Relaxed surfaces of Ag2In2Te3S (C2)

Miller indices refer to the conventional cell with roughly a = 13.9 Å, b = 6.5 Å, c = 6.4 Å, beta = 115.8°. A slab's termination, or an adsorbate's site, needn't be the most stable one. Unless it was free, the lattice is the bulk crystal's, which may come from another functional.

A (110) slab (6 Ag, 6 In, 3 S and 9 Te atoms), relaxed in r2SCAN+rVV10 with the first 11 atoms held:
24
Lattice="6.2087 0 0 -2.9915 6.8675 0 0 0 30.3374" pbc="T T F"
Te 0 2.113 11.928
Ag -1.74 4.1 12.805
Te -0.015 6.224 13.281
Ag 1.74 1.68 14.056
S 3.104 3.623 14.848
In 1.643 5.565 15.371
Te 0.015 0.842 16.065
In 4.565 2.929 16.735
Te 0 5.012 17.533
Ag 1.252 0.131 18.41
Te 2.977 2.255 18.886
Te 0.457 3.29 7.139
Ag 4.675 1.893 8.096
Ag -0.895 5.094 8.64
S 2.998 0.603 9.224
In 1.498 2.646 9.607
Te 3.224 4.747 10.396
In 4.575 0.014 11.096
Ag 1.416 4.349 19.843
S 2.92 6.389 20.305
In 4.629 1.591 21.048
In -1.305 5.916 21.66
Te 0.061 3.585 22.105
Te 2.843 1.037 23.094

A (110) slab (6 Ag, 6 In, 3 S and 9 Te atoms), relaxed in r2SCAN+rVV10 with the first 11 atoms held:
24
Lattice="6.2087 0 0 -2.9915 6.8675 0 0 0 30.4223" pbc="T T F"
Ag 1.74 1.68 12.013
S 3.104 3.623 12.805
In 1.643 5.565 13.328
Te 0.015 0.842 14.022
In 4.565 2.929 14.692
Te 0 5.012 15.489
Ag 1.252 0.131 16.366
Te 2.977 2.255 16.843
Ag 1.74 4.579 17.618
S 3.104 6.522 18.41
In 4.635 1.596 18.933
S 2.959 0.691 7.29
Te 3.334 4.934 8.03
In 1.997 2.582 8.397
In 1.569 6.84 8.993
Te -0.175 2.178 10.01
Ag 4.191 4.262 10.575
Te -0.022 6.191 11.21
Te -0.055 3.847 19.626
In -1.815 5.857 20.485
Te 2.841 1.205 21.055
Ag 1.806 3.794 21.58
Ag 1.627 6.605 22.292
Te 3.631 5.123 23.058

A (001) slab (6 Ag, 6 In, 3 S and 9 Te atoms), relaxed in r2SCAN+rVV10 with the first 12 atoms held:
24
Lattice="6.3101 0 0 -3.1551 6.7939 0 0 0 30.7649" pbc="T T F"
Te 4.599 2.734 11.454
Ag -0.02 4.723 12.416
Te 1.38 0.007 12.774
In 2.933 2.125 13.583
S 1.577 4.101 14.241
In 2.933 6.076 14.899
Te 4.535 1.4 15.707
Ag -0.02 3.479 16.066
Te -1.711 5.468 17.028
Ag 3.135 0.663 17.99
Te 1.38 2.741 18.349
In 2.933 4.859 19.157
Te -1.771 4.006 7.061
S 1.474 1.398 8.433
In -0.679 5.975 8.553
In 2.972 3.225 9.192
Te 1.491 5.445 10.153
Ag 0.069 0.819 10.418
S 4.721 0.072 19.833
In -0.149 2.006 20.597
Te -1.599 4.327 21.27
Ag 2.827 0.139 21.398
Ag 2.83 2.874 22.378
Te 0.923 1.212 23.021

A (20-1) slab (6 Ag, 6 In, 3 S and 9 Te atoms), relaxed in r2SCAN+rVV10 with the first 10 atoms held:
24
Lattice="6.3101 0 0 -3.1551 6.8963 0 0 0 30.127" pbc="T T F"
Te 1.38 5.569 11.944
Ag -0.02 3.289 12.692
S 1.577 1.448 13.263
Ag 3.135 6.503 13.835
Te -1.775 4.223 14.583
In 2.933 2.079 15.248
Te 4.599 0 16.009
In -0.222 4.817 16.77
Te 1.38 2.673 17.435
Ag -0.02 0.393 18.183
S 1.841 4.313 7.483
Ag 0.045 5.764 7.999
Ag 0.209 2.93 8.67
Te 1.26 0.318 8.984
In 2.827 4.969 9.622
Te 4.553 2.925 10.513
In 2.886 0.785 11.217
S -1.549 5.451 18.796
Ag 2.99 3.781 19.41
Te 4.394 1.338 20.004
In -0.189 5.95 20.876
In 0.254 1.698 21.608
Te 1.629 4.063 21.812
Te -1.875 6.506 22.988

A (11-1) slab (6 Ag, 6 In, 3 S and 9 Te atoms), relaxed in r2SCAN+rVV10 with the first 8 atoms held:
24
Lattice="7.4907 0 0 -2.3534 7.2093 0 0 0 25.6635" pbc="T T F"
In 1.796 0.084 11.625
Te -0.574 4.536 11.637
Te 4.371 1.037 11.738
Ag 4.292 3.804 11.964
Te 0.542 0.935 13.945
In 0.692 3.702 13.929
Ag 3.163 6.959 13.873
S 3.055 4.463 14.038
Te -0.39 4.687 6.699
Te 4.49 0.9 7.108
In 4.991 3.516 7.844
Ag -0.3 7.058 8.013
Ag 0.371 3.568 9.096
In 5.697 0.055 9.458
S 0.542 0.985 9.625
Te 3.063 4.486 9.565
Te 4.12 0.799 16.101
In 4.251 3.588 16.084
Te -0.676 4.68 16.158
Ag 1.366 0.297 16.585
Ag 0.786 3.091 17.811
In 3.64 7.062 17.888
Te 3.174 4.399 18.527
S 0.436 0.886 18.812

A (001) slab (12 Ag, 12 In, 6 S and 18 Te atoms), relaxed in r2SCAN+rVV10:
48
Lattice="6.3101 0 0 0 13.5877 0 0 0 31.1233" pbc="T T F"
Te 4.368 0.298 6.793
Te 1.192 10.84 8.143
Te 4.572 3.7 8.237
Ag 6.067 1.266 8.606
In 3.013 12.9 8.887
Ag 3.026 9.208 9.056
In 5.568 5.767 9.75
S 4.993 8.178 9.917
S 1.625 1.06 10.135
In 2.964 3.096 10.437
In 0.003 10.286 10.587
Te 1.57 5.411 11.245
Te 4.374 12.111 11.283
Ag 3.267 7.581 11.685
Ag 6.079 0.588 11.807
Te 4.661 2.805 12.675
Te 1.555 9.505 12.772
Ag 0.173 4.785 13.579
Ag 3.192 11.56 13.777
Te 1.359 0.002 14.071
Te 4.599 6.774 14.055
In 3.008 2.113 14.817
In 6.128 8.932 14.9
S 1.612 4.086 15.525
S 4.767 10.909 15.599
In 2.973 6.063 16.224
In 6.163 12.882 16.306
Te 4.514 1.406 17.052
Te 1.444 8.221 17.068
Ag 0.037 3.435 17.346
Ag 3.328 10.21 17.544
Te 4.71 5.49 18.351
Te 1.506 12.19 18.448
Ag 2.924 0.819 19.316
Ag 0.111 7.415 19.438
Te 1.219 2.884 19.84
Te 4.725 9.584 19.878
In 3.158 4.71 20.537
In 6.119 11.899 20.686
S 4.781 0.348 20.988
S 1.838 6.818 21.206
In 2.413 9.228 21.373
Ag 6.181 5.787 22.068
In 6.168 2.096 22.237
Ag 2.912 0.141 22.518
Te 1.417 11.296 22.887
Te 4.347 4.155 22.981
Te 1.213 1.109 24.331

A (100) slab (12 Ag, 12 In, 6 S and 18 Te atoms), relaxed in r2SCAN+rVV10:
48
Lattice="6.3101 0 0 0 12.4174 0 0 0 32.7402" pbc="T T F"
Te 2.008 0.65 7.066
Te 3.972 2.631 7.131
In 6.114 1.555 8.718
In 0.874 6.323 8.733
Ag 3.277 4.408 9.138
Ag 2.748 11.469 9.161
Te 1.308 9.243 9.716
S 4.784 6.131 10.094
S 4.87 12.315 10.13
Te 1.305 3.076 10.496
Ag 2.965 7.593 11.184
Ag 3.188 1.14 11.509
In 6.177 10.704 11.584
In 5.829 4.792 11.885
Te 4.441 9.136 13.105
Te 1.413 6.333 13.23
Te 1.363 12.395 13.245
Te 4.417 2.932 13.341
In 2.938 10.747 14.834
In 2.812 4.592 14.909
Ag 6.183 7.968 14.901
Ag 6.305 1.71 14.956
S 1.482 9.313 16.318
Te 4.59 0 16.37
S 1.482 3.105 16.423
Te 4.576 6.209 16.37
Ag 6.183 4.449 17.839
In 2.812 7.825 17.832
Ag 6.305 10.707 17.784
In 2.938 1.671 17.906
Te 4.417 9.485 19.399
Te 1.363 0.022 19.495
Te 1.413 6.085 19.51
Te 4.441 3.282 19.635
In 5.829 7.625 20.855
In 6.177 1.714 21.156
Ag 3.188 11.277 21.231
Ag 2.965 4.824 21.556
Te 1.305 9.342 22.244
S 4.87 0.103 22.61
S 4.784 6.287 22.646
Te 1.308 3.174 23.024
Ag 2.748 0.949 23.579
Ag 3.277 8.009 23.602
In 0.874 6.095 24.007
In 6.114 10.863 24.022
Te 3.972 9.786 25.609
Te 2.008 11.768 25.674

A (110) slab (8 Ag, 8 In, 4 S and 12 Te atoms), relaxed in r2SCAN+rVV10 with the first 11 atoms held:
32
Lattice="6.2087 0 0 -2.9915 6.8675 0 0 0 35.9422" pbc="T T F"
S 3.104 3.623 14.848
In 1.643 5.565 15.371
Te 0.015 0.842 16.065
In 4.565 2.929 16.735
Te 0 5.012 17.533
Ag 1.252 0.131 18.41
Te 2.977 2.255 18.886
Ag 1.74 4.579 19.661
S 3.104 6.522 20.453
In 4.635 1.596 20.976
Te 0.015 3.741 21.67
Te 0.423 3.267 7.08
Ag 4.659 1.863 8.055
Ag -0.883 5.102 8.583
S 2.984 0.598 9.205
In 1.476 2.639 9.546
Te 3.188 4.766 10.296
In 4.55 0.015 11.096
Te -0.006 2.121 11.879
Ag 4.343 4.054 12.693
Te -0.044 6.154 13.251
Ag 1.767 1.662 14.002
In -1.678 5.822 22.387
Te 2.984 1.04 23.185
Ag 1.263 3.081 24.064
Te 3.009 5.177 24.623
Ag 4.392 0.407 25.504
S -0.268 2.423 25.967
In -1.528 4.483 26.758
In 1.714 1.946 27.326
Te 0.099 6.493 27.796
Te 2.863 3.929 28.777

A (11-1) slab (10 Ag, 10 In, 5 S and 15 Te atoms), relaxed in r2SCAN+rVV10 with the first 16 atoms held:
40
Lattice="7.4907 0 0 -2.3534 7.2093 0 0 0 34.6171" pbc="T T F"
Te 4.258 0.907 13.814
In 4.276 3.665 13.802
Te -0.64 4.617 13.915
Ag 1.634 0.175 14.141
In 5.525 0.073 16.106
Ag 0.506 3.329 16.051
Te 3.022 4.515 16.122
S 0.397 0.834 16.215
In 1.618 0.035 18.228
Te -0.753 4.487 18.239
Te 4.193 0.988 18.34
Ag 4.113 3.755 18.567
Te 0.364 0.886 20.547
In 0.514 3.653 20.531
Ag 2.985 6.91 20.476
S 2.877 4.414 20.641
Te 3.368 4.545 6.634
S 0.679 0.907 7.365
Ag 1.234 3.374 7.811
In 3.672 6.97 7.753
Ag 3.839 4.127 9.317
In 1.881 0.059 9.359
Te 4.392 1.218 9.421
Te -0.728 4.503 9.358
Ag 3.129 6.975 11.53
In 0.649 3.681 11.629
Te 0.554 0.897 11.694
S 3.04 4.454 11.71
Te 4.131 0.814 22.748
In 4.068 3.592 22.675
Te -0.806 4.497 22.882
Ag 1.474 0.078 22.999
Te 2.745 4.479 24.957
In 5.483 0.046 25.076
S 0.333 0.963 25.104
Ag 0.014 3.577 25.426
Ag 4.643 3.443 26.57
In -0.527 6.884 26.589
Te 4.201 0.854 27.407
Te -0.784 4.542 27.881
